Relaxed point defects in Zn2ScSbO6 (R3)

Each is one defect in a periodic cell, named by the atoms that it adds and removes. Nearby atoms may have rearranged, and its site needn't be the most stable one. Unless it was free, the lattice is the bulk crystal's, which may come from another functional.

O in place of one Sb atom (O49Sb7Sc8Zn16, charge +2, atomic moments summing to 2.5 μB), loosely relaxed in r2SCAN:
80
Lattice="-5.2301 -9.0588 0 -10.4602 0 0 -5.2301 -3.0196 -9.359" pbc="T T T"
Sb -18.306 -10.582 -8.861
Sb -15.697 -6.041 -8.87
Sb -13.061 -10.551 -8.847
O -10.738 -6.036 -8.188
O -16.594 -10.802 -7.869
O -8.569 -9.017 -7.876
O -13.966 -6.219 -7.904
O -8.442 -6.197 -7.924
O -8.872 -2.925 -7.912
O -11.389 -10.708 -7.822
O -13.777 -9.014 -7.823
O -16.631 -7.444 -7.832
O -11.388 -7.164 -7.785
O -11.281 -4.859 -7.777
O -5.906 -4.495 -7.845
O -14.068 -2.89 -7.842
Zn -15.691 -9.11 -7.288
Zn -7.811 -4.479 -7.231
Zn -10.388 -9.138 -7.111
Zn -13.249 -4.538 -7.112
Sc -7.79 -7.571 -6.393
Sc -13.18 -7.545 -6.372
Sc -10.404 -2.969 -6.385
Sc -5.253 -3.016 -6.43
O -14.908 -10.397 -5.464
O -9.721 -10.41 -5.463
O -17.23 -9.09 -5.464
O -11.975 -8.983 -5.524
O -9.633 -7.733 -5.458
O -14.617 -4.485 -5.453
O -9.411 -4.511 -5.481
O -12.246 -3.275 -5.528
O -7.071 -3.231 -5.502
O -14.92 -7.692 -5.406
O -12.375 -5.945 -5.377
O -7.108 -5.913 -5.416
Zn -13.02 -10.563 -4.832
Zn -10.472 -6.047 -4.782
Zn -5.257 -5.989 -4.772
Zn -13.084 -1.578 -4.836
Sb -15.702 -9.055 -4.186
Sb -10.467 -9.053 -4.177
Sb -13.068 -4.52 -4.162
Sb -7.859 -4.538 -4.188
O -8.792 -9.221 -3.152
O -13.994 -9.15 -3.206
O -6.011 -7.554 -3.164
O -11.188 -7.525 -3.163
O -8.841 -5.912 -3.171
O -11.378 -4.675 -3.176
O -6.171 -4.68 -3.186
O -8.563 -2.976 -3.21
O -3.301 -2.937 -3.243
O -11.389 -1.423 -3.201
O -6.243 -1.391 -3.243
O -14.076 -5.872 -3.131
Zn -7.919 -7.555 -2.542
Zn -13.08 -7.495 -2.537
Zn -10.423 -3.053 -2.532
Zn -5.217 -3.012 -2.423
Sc -5.301 -6.136 -1.794
Sc -10.483 -6.029 -1.771
Sc -2.498 -1.502 -1.808
Sc -7.901 -1.425 -1.835
O -4.323 -4.427 -1.114
O -6.854 -3.104 -1.078
O -4.459 -1.517 -1.067
O -7.089 -8.882 -0.762
O -14.606 -7.531 -0.788
O -9.353 -7.452 -0.784
O -9.744 -4.38 -0.786
O -12.021 -2.981 -0.755
O -9.652 -1.703 -0.782
O -12.318 -8.975 -0.709
O -12.253 -6.236 -0.743
O -6.98 -6.151 -0.65
Zn -10.422 -9.01 -0.166
Zn -7.885 -4.489 -0.162
Zn -15.681 -9.065 -0.104
Zn -2.671 -4.518 -0.081

O in place of one Sb atom (O49Sb7Sc8Zn16, charge -2, atomic moments summing to 0.9 μB), loosely relaxed in r2SCAN:
80
Lattice="-5.2301 -9.0588 0 -10.4602 0 0 -5.2301 -3.0196 -9.359" pbc="T T T"
Sb -18.277 -10.56 -8.866
Sb -13.098 -10.578 -8.879
Sb -15.716 -6.046 -8.864
O -10.345 -6.272 -8.147
O -11.39 -10.729 -7.869
O -13.709 -8.966 -7.878
O -14.008 -6.203 -7.857
O -14.08 -2.876 -7.863
O -16.633 -10.611 -7.795
O -8.551 -9.036 -7.847
O -16.696 -7.411 -7.825
O -8.95 -6.322 -7.773
O -6.005 -4.531 -7.832
O -11.287 -4.206 -7.814
O -8.796 -2.893 -7.82
O -11.111 -7.356 -7.717
Zn -15.628 -9.017 -7.258
Zn -13.082 -4.537 -7.339
Zn -10.389 -9.183 -7.154
Zn -7.909 -4.535 -7.166
Sc -7.824 -7.644 -6.387
Sc -13.114 -7.506 -6.415
Sc -5.242 -3.055 -6.448
Sc -10.507 -2.988 -6.445
O -14.907 -10.356 -5.506
O -9.74 -10.416 -5.483
O -11.982 -8.971 -5.506
O -14.905 -7.714 -5.497
O -12.316 -5.885 -5.471
O -7.148 -5.899 -5.499
O -14.613 -4.502 -5.502
O -9.391 -4.497 -5.48
O -7.035 -3.204 -5.462
O -17.259 -9.055 -5.416
O -9.607 -7.733 -5.385
O -12.238 -3.176 -5.368
Zn -13.047 -10.549 -4.794
Zn -10.459 -6.036 -4.777
Zn -5.264 -6.014 -4.779
Zn -2.653 -1.54 -4.724
Sb -15.681 -9.073 -4.2
Sb -10.464 -9.072 -4.157
Sb -13.093 -4.527 -4.185
Sb -7.845 -4.519 -4.179
O -14.05 -5.994 -3.278
O -13.991 -9.185 -3.221
O -8.728 -9.192 -3.234
O -11.181 -7.519 -3.172
O -5.959 -7.54 -3.227
O -8.824 -5.917 -3.162
O -11.388 -4.722 -3.175
O -6.165 -4.713 -3.223
O -8.632 -2.976 -3.245
O -3.339 -3.005 -3.189
O -11.382 -1.4 -3.171
O -6.246 -1.376 -3.219
Zn -10.49 -3.058 -2.552
Zn -13.078 -7.563 -2.514
Zn -7.83 -7.552 -2.548
Zn -5.233 -3.033 -1.929
Sc -5.22 -6.035 -1.797
Sc -7.844 -1.532 -1.777
Sc -2.634 -1.52 -1.774
Sc -10.465 -6.083 -1.739
O -4.437 -4.551 -0.935
O -6.948 -2.969 -0.905
O -4.31 -1.61 -0.923
O -12.336 -8.887 -0.781
O -7.096 -8.887 -0.793
O -14.599 -7.512 -0.787
O -12.253 -6.204 -0.76
O -7.055 -6.236 -0.783
O -9.758 -4.405 -0.759
O -9.453 -7.529 -0.709
O -12.033 -2.994 -0.74
O -9.675 -1.689 -0.742
Zn -7.813 -4.492 -0.263
Zn -15.689 -9.029 -0.15
Zn -2.725 -4.505 -0.193
Zn -5.268 -0.258 -0.062

O in place of one Sb atom (O49Sb7Sc8Zn16, charge -4, atomic moments summing to 0.9 μB), loosely relaxed in r2SCAN:
80
Lattice="-5.2301 -9.0588 0 -10.4602 0 0 -5.2301 -3.0196 -9.359" pbc="T T T"
Zn -11.573 -7.365 -9.268
Sb -18.3 -10.576 -8.888
Sb -13.082 -10.494 -8.886
Sb -15.71 -6.094 -8.862
Zn -8.175 -4.687 -8.351
O -11.713 -4.463 -8.338
O -16.597 -10.829 -7.894
O -6.015 -4.531 -7.882
O -14.113 -2.876 -7.872
O -8.786 -2.868 -7.9
O -11.419 -10.751 -7.836
O -13.858 -9.121 -7.751
O -8.515 -9.118 -7.786
O -16.597 -7.492 -7.792
O -14.107 -6.215 -7.763
O -8.665 -6.392 -7.716
O -10.605 -4.791 -7.558
O -11.367 -7.587 -7.436
Zn -15.748 -9.154 -7.27
Zn -10.364 -9.205 -7.146
Zn -13.32 -4.547 -7.137
Sc -13.155 -7.624 -6.493
Sc -5.413 -3.1 -6.469
Sc -7.752 -7.523 -6.424
Sc -10.317 -3.01 -6.399
Zn -10.435 -6.19 -6.098
O -9.831 -10.432 -5.486
O -17.205 -9.153 -5.477
O -12.379 -5.881 -5.533
O -14.632 -4.446 -5.465
O -12.23 -3.22 -5.515
O -14.89 -10.45 -5.418
O -14.915 -7.75 -5.387
O -9.558 -7.779 -5.371
O -7.04 -3.214 -5.366
O -12.113 -8.979 -5.27
O -7.07 -6.003 -5.3
O -9.466 -4.519 -5.341
Zn -18.405 -10.625 -4.919
Zn -15.659 -6.014 -4.783
Zn -7.802 -1.546 -4.69
Sb -15.696 -9.105 -4.182
Sb -7.861 -4.587 -4.179
Sb -13.028 -4.542 -4.213
Sb -10.487 -9.027 -4.148
O -8.724 -9.229 -3.259
O -14.031 -5.976 -3.264
O -3.333 -2.984 -3.253
O -6.138 -4.696 -3.189
O -8.548 -2.976 -3.209
O -11.354 -1.466 -3.166
O -14.037 -9.217 -3.143
O -5.992 -7.627 -3.14
O -11.472 -4.619 -3.09
O -6.141 -1.374 -3.098
O -11.169 -7.567 -3.05
O -8.745 -5.89 -3.026
Zn -13.069 -7.58 -2.563
Zn -7.893 -7.567 -2.577
Zn -10.385 -3.076 -2.513
Zn -5.17 -2.958 -2.147
Sc -5.229 -6.089 -1.867
Sc -2.571 -1.521 -1.881
Sc -10.478 -5.98 -1.841
Sc -7.884 -1.539 -1.756
O -12.368 -8.856 -0.857
O -4.563 -4.507 -0.909
O -9.89 -4.311 -0.872
O -6.827 -2.878 -0.908
O -7.109 -8.876 -0.792
O -14.633 -7.512 -0.777
O -9.379 -7.447 -0.803
O -4.187 -1.551 -0.787
O -12.28 -6.165 -0.708
O -9.678 -1.689 -0.737
O -6.903 -6.163 -0.643
O -12.177 -2.901 -0.591
Zn -10.467 -9.08 -0.355
Zn -15.707 -9.057 -0.107
Zn -2.867 -4.487 -0.006

Zn in place of one O atom (O47Sb8Sc8Zn17, charge +2), loosely relaxed in r2SCAN:
80
Lattice="-5.2301 -9.0588 0 -10.4602 0 0 -5.2301 -3.0196 -9.359" pbc="T T T"
Sb -18.287 -10.621 -8.824
Sb -13.156 -10.623 -8.847
Sb -15.696 -6.059 -8.82
Sb -10.518 -6.039 -8.757
Zn -10.655 -3.466 -8.671
O -11.435 -10.781 -7.866
O -11.496 -7.542 -7.873
O -8.706 -6.258 -7.867
O -13.849 -9.089 -7.832
O -8.54 -9.071 -7.839
O -16.643 -7.468 -7.822
O -13.98 -6.186 -7.841
O -5.969 -4.537 -7.805
O -8.9 -2.956 -7.764
O -14.063 -2.938 -7.839
O -16.633 -10.837 -7.717
Zn -10.462 -9.126 -7.404
Zn -15.722 -9.094 -7.208
Zn -7.864 -4.597 -7.179
Zn -13.232 -4.54 -7.042
Sc -13.111 -7.587 -6.456
Sc -7.829 -7.558 -6.439
Sc -5.286 -3.033 -6.441
Sc -10.382 -2.882 -6.112
O -9.679 -10.423 -5.512
O -12.04 -9.036 -5.468
O -9.655 -7.666 -5.466
O -12.265 -3.263 -5.469
O -14.868 -10.333 -5.363
O -17.207 -9.028 -5.424
O -14.858 -7.695 -5.366
O -12.348 -5.899 -5.449
O -7.124 -5.901 -5.412
O -14.638 -4.477 -5.422
O -9.386 -4.484 -5.43
O -7.027 -3.195 -5.382
Zn -18.282 -10.591 -4.821
Zn -15.712 -6.022 -4.78
Zn -10.467 -6.001 -4.783
Zn -13.027 -10.56 -4.683
Sb -10.449 -9.052 -4.349
Sb -15.678 -9.01 -4.116
Sb -13.091 -4.538 -4.145
Sb -7.834 -4.533 -4.139
O -8.849 -5.908 -3.15
O -11.375 -4.692 -3.18
O -8.584 -2.976 -3.168
O -3.328 -2.967 -3.194
O -11.432 -1.404 -3.192
O -13.988 -9.195 -3.092
O -8.838 -9.152 -3.146
O -11.175 -7.629 -3.085
O -5.948 -7.508 -3.105
O -14.063 -5.886 -3.114
O -6.148 -4.699 -3.139
O -6.139 -1.321 -3.131
Zn -13.119 -7.503 -2.576
Zn -7.831 -7.504 -2.543
Zn -10.469 -3.02 -2.472
Zn -5.23 -3.045 -2.468
Sc -2.564 -1.567 -1.757
Zn -10.414 -9.009 -1.666
Sc -10.463 -5.975 -1.726
Sc -5.241 -6.03 -1.703
Sc -7.905 -1.566 -1.712
O -4.416 -1.633 -0.855
O -14.585 -7.546 -0.755
O -7.068 -6.297 -0.757
O -11.999 -3.035 -0.763
O -6.795 -3.01 -0.821
O -7.169 -8.966 -0.731
O -9.477 -7.52 -0.743
O -12.245 -6.297 -0.735
O -9.703 -4.378 -0.742
O -4.53 -4.357 -0.707
O -9.69 -1.7 -0.74
O -12.211 -9.077 -0.59
Zn -5.273 -9.051 -0.12
Zn -13.108 -4.563 -0.082
Zn -7.821 -4.564 -0.142

Zn in place of one O atom (O47Sb8Sc8Zn17, charge +4), loosely relaxed in r2SCAN:
80
Lattice="-5.2301 -9.0588 0 -10.4602 0 0 -5.2301 -3.0196 -9.359" pbc="T T T"
Sb -13.073 -10.538 -9.056
Sb -15.732 -6.023 -8.863
Sb -10.439 -6.04 -8.857
Sb -18.288 -10.534 -8.842
O -11.461 -7.444 -7.881
O -14.01 -6.07 -7.903
O -11.173 -4.5 -7.856
O -5.97 -4.445 -7.867
O -8.742 -2.867 -7.854
O -16.588 -10.72 -7.838
O -8.511 -8.996 -7.844
O -16.675 -7.378 -7.812
O -8.785 -6.241 -7.829
O -14.089 -2.841 -7.84
O -11.526 -10.599 -7.717
O -13.777 -9.157 -7.729
Zn -15.752 -9.015 -7.299
Zn -10.379 -9.004 -7.33
Zn -7.862 -4.612 -7.307
Zn -13.072 -4.43 -7.209
Sc -13.163 -7.328 -6.656
Zn -13.195 -10.688 -6.474
Sc -10.528 -3.071 -6.455
Sc -7.835 -7.548 -6.436
Sc -5.193 -3.058 -6.427
O -17.181 -9.042 -5.485
O -14.777 -7.811 -5.48
O -9.799 -7.793 -5.511
O -12.349 -5.894 -5.473
O -7.079 -5.854 -5.49
O -9.352 -4.462 -5.48
O -12.299 -3.217 -5.486
O -9.821 -10.373 -5.423
O -14.643 -4.502 -5.439
O -7.032 -3.047 -5.351
O -14.818 -10.546 -5.346
Zn -10.473 -6.011 -4.864
Zn -18.276 -10.58 -4.828
Zn -15.664 -6.097 -4.829
Sb -15.645 -9.076 -4.201
Sb -7.838 -4.566 -4.185
Sb -13.082 -4.532 -4.181
Zn -7.837 -1.639 -4.132
Sb -10.273 -9.04 -4.043
O -11.221 -7.546 -3.254
O -8.593 -9.171 -3.181
O -5.856 -7.493 -3.246
O -8.838 -5.971 -3.237
O -14.021 -5.922 -3.17
O -11.364 -4.679 -3.218
O -6.152 -4.674 -3.188
O -3.324 -2.954 -3.207
O -11.393 -1.396 -3.202
O -13.952 -9.22 -3.137
O -6.151 -1.311 -3.113
O -8.523 -3.102 -3.005
Zn -7.718 -7.479 -2.656
Zn -10.474 -3.023 -2.579
Zn -13.068 -7.531 -2.504
Zn -5.203 -3.05 -2.53
Sc -10.48 -6.011 -1.8
Sc -5.159 -6.022 -1.806
Sc -2.571 -1.532 -1.761
Sc -7.867 -1.461 -1.525
O -7.039 -6.18 -0.869
O -7.03 -8.886 -0.817
O -9.433 -7.511 -0.82
O -12.252 -6.228 -0.782
O -4.492 -4.369 -0.785
O -12.012 -2.997 -0.781
O -6.722 -2.934 -0.788
O -9.683 -1.702 -0.765
O -12.326 -8.886 -0.718
O -14.632 -7.477 -0.726
O -9.741 -4.429 -0.701
O -4.358 -1.676 -0.73
Zn -7.835 -4.458 -0.452
Zn -13.084 -4.538 -0.158
Zn -15.651 -9.055 -0.125
Zn -10.454 -9.064 -0.124

Zn in place of one O atom (O47Sb8Sc8Zn17, charge -2), loosely relaxed in r2SCAN:
80
Lattice="-5.2301 -9.0588 0 -10.4602 0 0 -5.2301 -3.0196 -9.359" pbc="T T T"
Sb -13.151 -10.63 -8.99
Sb -18.277 -10.524 -8.904
Sb -15.671 -6.025 -8.898
Sb -10.41 -6.058 -8.641
O -11.504 -10.761 -7.853
O -16.644 -10.694 -7.85
O -13.937 -9.13 -7.934
O -8.428 -8.943 -7.922
O -8.366 -6.105 -7.935
O -13.955 -6.047 -7.893
O -5.868 -4.465 -7.899
O -11.245 -4.249 -7.876
O -8.841 -2.896 -7.867
O -14.089 -2.836 -7.934
O -16.47 -7.393 -7.783
O -11.729 -7.987 -7.415
Zn -15.749 -9.106 -7.166
Zn -13.063 -4.359 -7.23
Zn -7.758 -4.42 -7.228
Zn -10.119 -8.96 -7.066
Zn -12.468 -9.666 -6.46
Sc -7.716 -7.425 -6.49
Sc -5.216 -3.035 -6.462
Sc -13.268 -7.241 -6.439
Sc -10.462 -3.02 -6.426
O -9.655 -10.442 -5.659
O -9.484 -7.625 -5.578
O -17.205 -8.97 -5.456
O -14.595 -4.49 -5.47
O -7.015 -3.315 -5.467
O -15.058 -10.465 -5.383
O -12.292 -5.816 -5.428
O -9.406 -4.504 -5.439
O -12.289 -3.143 -5.428
O -14.867 -7.712 -5.339
O -7.042 -5.932 -5.339
Zn -7.869 -10.48 -4.82
Zn -10.437 -6.113 -4.811
Zn -15.665 -5.999 -4.688
Zn -7.859 -1.56 -4.529
Sb -7.852 -4.557 -4.174
Sb -13.061 -4.475 -4.161
Sb -15.698 -9.069 -4.149
Sb -10.561 -9.079 -4.134
O -8.723 -9.262 -3.206
O -14.062 -5.896 -3.2
O -8.826 -5.926 -3.161
O -8.584 -3.005 -3.183
O -3.377 -2.983 -3.169
O -11.47 -1.37 -3.153
O -14.023 -9.223 -3.11
O -5.944 -7.546 -3.123
O -11.254 -7.28 -3.149
O -6.18 -4.711 -3.139
O -11.389 -4.584 -3.142
O -6.249 -1.579 -3.033
Zn -7.868 -7.582 -2.702
Zn -13.098 -7.542 -2.575
Zn -10.469 -2.952 -2.541
Zn -5.236 -3.108 -2.331
Sc -10.477 -5.994 -1.775
Sc -2.675 -1.537 -1.768
Sc -5.247 -6.033 -1.746
Sc -7.787 -1.579 -1.67
O -9.449 -7.589 -0.87
O -4.466 -4.429 -0.857
O -7.088 -8.966 -0.788
O -12.349 -8.871 -0.816
O -14.624 -7.474 -0.773
O -7.06 -6.26 -0.789
O -12.237 -6.164 -0.757
O -11.965 -2.98 -0.821
O -9.661 -1.695 -0.819
O -9.671 -4.379 -0.748
O -6.838 -3.034 -0.707
O -4.413 -1.738 -0.717
Zn -15.663 -9.059 -0.161
Zn -13.097 -4.47 -0.164
Zn -7.809 -4.581 -0.074
Zn -5.276 -0.064 -0.112

Zn in place of one O atom (O47Sb8Sc8Zn17, charge -4), loosely relaxed in r2SCAN:
80
Lattice="-5.2301 -9.0588 0 -10.4602 0 0 -5.2301 -3.0196 -9.359" pbc="T T T"
Sb -18.23 -10.557 -8.902
Sb -13.218 -10.594 -8.868
Sb -15.682 -5.947 -8.913
Sb -10.484 -6.106 -8.646
O -14.161 -8.571 -7.993
O -8.343 -8.97 -7.895
O -8.483 -6.14 -7.893
O -14.008 -5.937 -7.889
O -5.894 -4.426 -7.875
O -11.278 -4.3 -7.875
O -8.986 -3.132 -7.892
O -13.947 -2.862 -7.878
O -16.591 -10.695 -7.849
O -10.949 -10.722 -7.829
O -16.581 -7.291 -7.833
O -11.686 -8.046 -7.365
Zn -15.835 -9.03 -7.216
Zn -7.764 -4.471 -7.234
Zn -10.054 -9.041 -7.104
Zn -13.039 -4.402 -7.144
Zn -12.387 -9.775 -6.644
Sc -13.34 -7.321 -6.572
Sc -7.746 -7.429 -6.467
Sc -10.446 -3.061 -6.443
Sc -5.155 -3.006 -6.442
O -9.492 -7.669 -5.557
O -9.593 -10.47 -5.482
O -17.188 -8.971 -5.471
O -12.333 -5.844 -5.452
O -7.017 -3.36 -5.489
O -15.056 -10.481 -5.388
O -14.592 -4.492 -5.428
O -9.436 -4.544 -5.393
O -12.265 -3.171 -5.404
O -14.86 -7.686 -5.302
O -7.047 -5.958 -5.322
Zn -18.256 -10.508 -4.753
Zn -10.481 -6.154 -4.824
Zn -5.204 -5.991 -4.674
Zn -7.844 -1.556 -4.654
Sb -15.68 -9.07 -4.162
Sb -10.551 -9.115 -4.152
Sb -7.858 -4.567 -4.169
Sb -13.057 -4.502 -4.151
O -13.983 -9.238 -3.161
O -8.751 -9.223 -3.167
O -11.263 -7.252 -3.156
O -14.058 -5.905 -3.179
O -6.153 -4.709 -3.167
O -8.581 -2.983 -3.22
O -11.476 -1.372 -3.171
O -5.933 -7.581 -3.107
O -8.818 -5.926 -3.144
O -11.401 -4.588 -3.133
O -3.345 -3.002 -3.137
O -6.236 -1.602 -3.05
Zn -13.096 -7.552 -2.57
Zn -7.85 -7.566 -2.524
Zn -10.471 -2.962 -2.545
Zn -5.212 -3.12 -2.335
Sc -10.479 -6.005 -1.779
Sc -5.249 -6.05 -1.735
Sc -7.803 -1.575 -1.705
Sc -2.694 -1.497 -1.742
O -9.497 -7.573 -0.856
O -7.079 -6.229 -0.928
O -9.755 -4.241 -0.883
O -7.123 -8.953 -0.775
O -12.303 -8.887 -0.836
O -14.548 -7.486 -0.807
O -4.454 -4.465 -0.83
O -6.907 -3.07 -0.755
O -12.015 -2.913 -0.786
O -9.68 -1.588 -0.815
O -12.207 -6.157 -0.728
O -4.457 -1.805 -0.749
Zn -7.92 -4.618 -0.193
Zn -5.249 -8.958 -0.086
Zn -13.076 -4.46 -0.125
Zn -5.242 -0.113 -0.098

Zn in place of one O atom (O47Sb8Sc8Zn17, charge +3, atomic moments summing to 0.7 μB), loosely relaxed in r2SCAN:
80
Lattice="-5.2301 -9.0588 0 -10.4602 0 0 -5.2301 -3.0196 -9.359" pbc="T T T"
Sb -10.454 -6.089 -8.863
Sb -18.292 -10.64 -8.814
Sb -13.118 -10.594 -8.834
Sb -15.703 -6.056 -8.825
Zn -10.435 -3.1 -8.814
O -11.403 -10.757 -7.873
O -8.533 -9.055 -7.866
O -11.482 -7.513 -7.903
O -8.739 -6.221 -7.855
O -13.843 -9.069 -7.831
O -16.666 -7.461 -7.836
O -13.985 -6.193 -7.849
O -5.964 -4.526 -7.811
O -14.069 -2.943 -7.825
O -16.645 -10.808 -7.674
O -8.831 -2.918 -7.682
Zn -10.445 -9.101 -7.412
Zn -15.713 -9.058 -7.173
Zn -7.844 -4.598 -7.159
Zn -13.302 -4.553 -7.006
Sc -13.107 -7.583 -6.456
Sc -7.827 -7.565 -6.439
Sc -5.299 -3.027 -6.434
Sc -10.397 -2.89 -6.107
O -9.664 -10.428 -5.517
O -12.04 -9.056 -5.493
O -9.668 -7.669 -5.498
O -12.362 -5.888 -5.46
O -17.221 -9.018 -5.399
O -14.867 -7.716 -5.385
O -7.137 -5.899 -5.426
O -14.657 -4.469 -5.397
O -9.41 -4.487 -5.405
O -12.274 -3.267 -5.448
O -14.883 -10.353 -5.338
O -7.019 -3.203 -5.349
Zn -18.275 -10.594 -4.819
Zn -15.721 -6.035 -4.788
Zn -10.487 -6.013 -4.792
Zn -13.037 -10.57 -4.688
Sb -10.447 -9.053 -4.382
Sb -15.679 -9.021 -4.105
Sb -7.855 -4.553 -4.131
Sb -13.096 -4.541 -4.128
O -11.39 -4.71 -3.155
O -3.345 -2.963 -3.17
O -11.441 -1.407 -3.169
O -13.974 -9.201 -3.096
O -8.864 -9.162 -3.126
O -11.183 -7.637 -3.114
O -5.939 -7.514 -3.108
O -14.076 -5.899 -3.125
O -8.852 -5.949 -3.145
O -6.169 -4.737 -3.137
O -8.576 -2.999 -3.135
O -6.126 -1.339 -3.136
Zn -13.122 -7.498 -2.565
Zn -7.813 -7.539 -2.557
Zn -5.258 -3.087 -2.605
Zn -10.473 -3.038 -2.477
Zn -10.489 -9.062 -1.768
Sc -5.241 -6.059 -1.712
Sc -10.446 -6 -1.723
Sc -7.927 -1.555 -1.702
Sc -2.567 -1.563 -1.742
O -14.583 -7.561 -0.755
O -12.235 -6.342 -0.751
O -7.099 -6.28 -0.776
O -4.47 -4.373 -0.768
O -12.014 -3.026 -0.753
O -6.76 -2.997 -0.819
O -7.174 -8.941 -0.738
O -9.715 -4.387 -0.741
O -9.695 -1.702 -0.74
O -4.416 -1.567 -0.697
O -12.198 -9.103 -0.552
O -9.542 -7.593 -0.646
Zn -5.274 -9.059 -0.11
Zn -13.057 -4.606 -0.112
Zn -7.833 -4.541 -0.133

Zn in place of one O atom (O47Sb8Sc8Zn17, charge +1, atomic moments summing to 0.8 μB), loosely relaxed in r2SCAN:
80
Lattice="-5.2301 -9.0588 0 -10.4602 0 0 -5.2301 -3.0196 -9.359" pbc="T T T"
Sb -18.299 -10.587 -8.824
Sb -13.173 -10.645 -8.843
Sb -10.474 -6.13 -8.773
Sb -15.666 -6.045 -8.811
Zn -10.923 -3.618 -8.541
O -11.458 -10.809 -7.852
O -11.513 -7.619 -7.878
O -8.62 -6.278 -7.878
O -13.838 -9.089 -7.837
O -8.565 -9.052 -7.833
O -16.612 -7.46 -7.818
O -13.956 -6.159 -7.831
O -5.968 -4.532 -7.81
O -8.956 -2.973 -7.806
O -14.084 -2.901 -7.844
O -16.657 -10.747 -7.731
Zn -10.475 -9.175 -7.352
Zn -15.699 -9.084 -7.2
Zn -7.877 -4.572 -7.226
Zn -13.001 -4.485 -7.175
Sc -13.101 -7.559 -6.459
Sc -7.82 -7.555 -6.434
Sc -5.249 -3.064 -6.44
Sc -10.432 -2.903 -6.142
O -9.706 -10.414 -5.501
O -14.89 -10.325 -5.396
O -17.228 -9.016 -5.398
O -12.051 -9.017 -5.442
O -14.86 -7.697 -5.376
O -9.65 -7.672 -5.446
O -12.319 -5.901 -5.428
O -7.111 -5.902 -5.411
O -14.615 -4.482 -5.437
O -9.381 -4.482 -5.448
O -12.263 -3.201 -5.373
O -7.021 -3.186 -5.391
Zn -18.31 -10.56 -4.771
Zn -15.696 -6.013 -4.794
Zn -10.448 -5.998 -4.779
Zn -13.048 -10.558 -4.715
Sb -10.464 -9.045 -4.313
Sb -13.093 -4.536 -4.156
Sb -7.83 -4.529 -4.161
Sb -15.684 -9.015 -4.125
O -8.85 -5.896 -3.162
O -11.383 -4.689 -3.165
O -6.147 -4.701 -3.155
O -8.598 -2.975 -3.189
O -3.346 -2.986 -3.166
O -11.431 -1.387 -3.166
O -13.993 -9.206 -3.108
O -8.836 -9.16 -3.145
O -11.173 -7.629 -3.056
O -5.952 -7.516 -3.109
O -14.064 -5.905 -3.14
O -6.151 -1.319 -3.121
Zn -13.123 -7.519 -2.568
Zn -7.838 -7.501 -2.529
Zn -10.482 -3.01 -2.475
Zn -5.245 -3.041 -2.465
Sc -10.467 -5.959 -1.732
Sc -5.246 -6.049 -1.723
Sc -7.899 -1.58 -1.727
Sc -2.582 -1.571 -1.744
Zn -10.406 -9 -1.566
O -6.8 -3.047 -0.867
O -4.423 -1.63 -0.863
O -14.587 -7.539 -0.769
O -9.443 -7.481 -0.789
O -7.055 -6.317 -0.757
O -11.97 -3.018 -0.765
O -7.17 -8.974 -0.728
O -12.248 -6.269 -0.738
O -9.692 -4.373 -0.74
O -4.487 -4.407 -0.741
O -9.668 -1.686 -0.731
O -12.239 -9.037 -0.628
Zn -5.273 -9.045 -0.101
Zn -7.817 -4.59 -0.136
Zn -13.067 -4.542 -0.086

Zn in place of one Sb atom (O48Sb7Sc8Zn17, charge -3), relaxed in r2SCAN:
80
Lattice="-5.2301 -9.0588 0 -10.4602 0 0 -5.2301 -3.0196 -9.359" pbc="T T T"
Sb -13.107 -10.578 -8.869
Sb -18.298 -10.54 -8.867
Sb -15.669 -6.064 -8.869
Zn -10.464 -6.041 -8.741
O -11.393 -10.73 -7.868
O -5.934 -4.506 -7.867
O -14.053 -2.889 -7.865
O -16.641 -10.676 -7.825
O -13.816 -9.079 -7.821
O -8.582 -9.052 -7.826
O -11.551 -7.505 -7.846
O -16.613 -7.428 -7.821
O -8.651 -6.256 -7.849
O -14.008 -6.164 -7.828
O -11.185 -4.361 -7.848
O -8.788 -2.909 -7.825
Zn -10.491 -9.019 -7.326
Zn -7.867 -4.582 -7.331
Zn -13.026 -4.528 -7.323
Zn -15.692 -9.061 -7.191
Sc -13.039 -7.556 -6.486
Sc -7.863 -7.514 -6.486
Sc -10.483 -3.054 -6.485
Sc -5.233 -3.02 -6.453
O -14.956 -10.425 -5.456
O -9.727 -10.433 -5.456
O -17.242 -9.011 -5.456
O -14.875 -7.738 -5.453
O -14.633 -4.475 -5.454
O -7.021 -3.206 -5.451
O -12.038 -9.014 -5.407
O -9.656 -7.736 -5.441
O -12.334 -5.884 -5.448
O -7.094 -5.914 -5.412
O -9.393 -4.496 -5.442
O -12.247 -3.185 -5.404
Zn -18.309 -10.556 -4.799
Zn -13.087 -10.578 -4.796
Zn -15.678 -6.042 -4.798
Zn -10.465 -6.041 -4.817
Sb -15.692 -9.061 -4.198
Sb -10.466 -9.07 -4.188
Sb -13.085 -4.523 -4.188
Sb -7.836 -4.529 -4.187
O -14.011 -9.204 -3.182
O -8.741 -9.19 -3.22
O -11.17 -7.517 -3.162
O -5.948 -7.534 -3.183
O -14.046 -5.957 -3.218
O -8.827 -5.915 -3.161
O -11.387 -4.695 -3.164
O -6.163 -4.671 -3.175
O -8.598 -2.979 -3.216
O -3.338 -3.005 -3.174
O -11.423 -1.387 -3.181
O -6.193 -1.389 -3.175
Zn -13.075 -7.568 -2.545
Zn -7.834 -7.541 -2.548
Zn -10.481 -3.021 -2.548
Zn -5.234 -3.022 -2.221
Sc -5.225 -6.009 -1.768
Sc -7.824 -1.535 -1.769
Sc -2.648 -1.521 -1.769
Sc -10.462 -6.042 -1.729
O -4.514 -4.462 -0.852
O -4.342 -1.679 -0.851
O -12.348 -8.865 -0.8
O -7.112 -8.918 -0.772
O -14.631 -7.5 -0.765
O -7.07 -6.259 -0.796
O -11.966 -2.992 -0.798
O -6.837 -2.919 -0.848
O -9.643 -1.699 -0.768
O -9.454 -7.544 -0.737
O -12.267 -6.159 -0.735
O -9.662 -4.417 -0.738
Zn -15.694 -9.061 -0.139
Zn -7.69 -4.474 -0.103
Zn -2.744 -4.422 -0.105
Zn -5.261 -0.166 -0.103
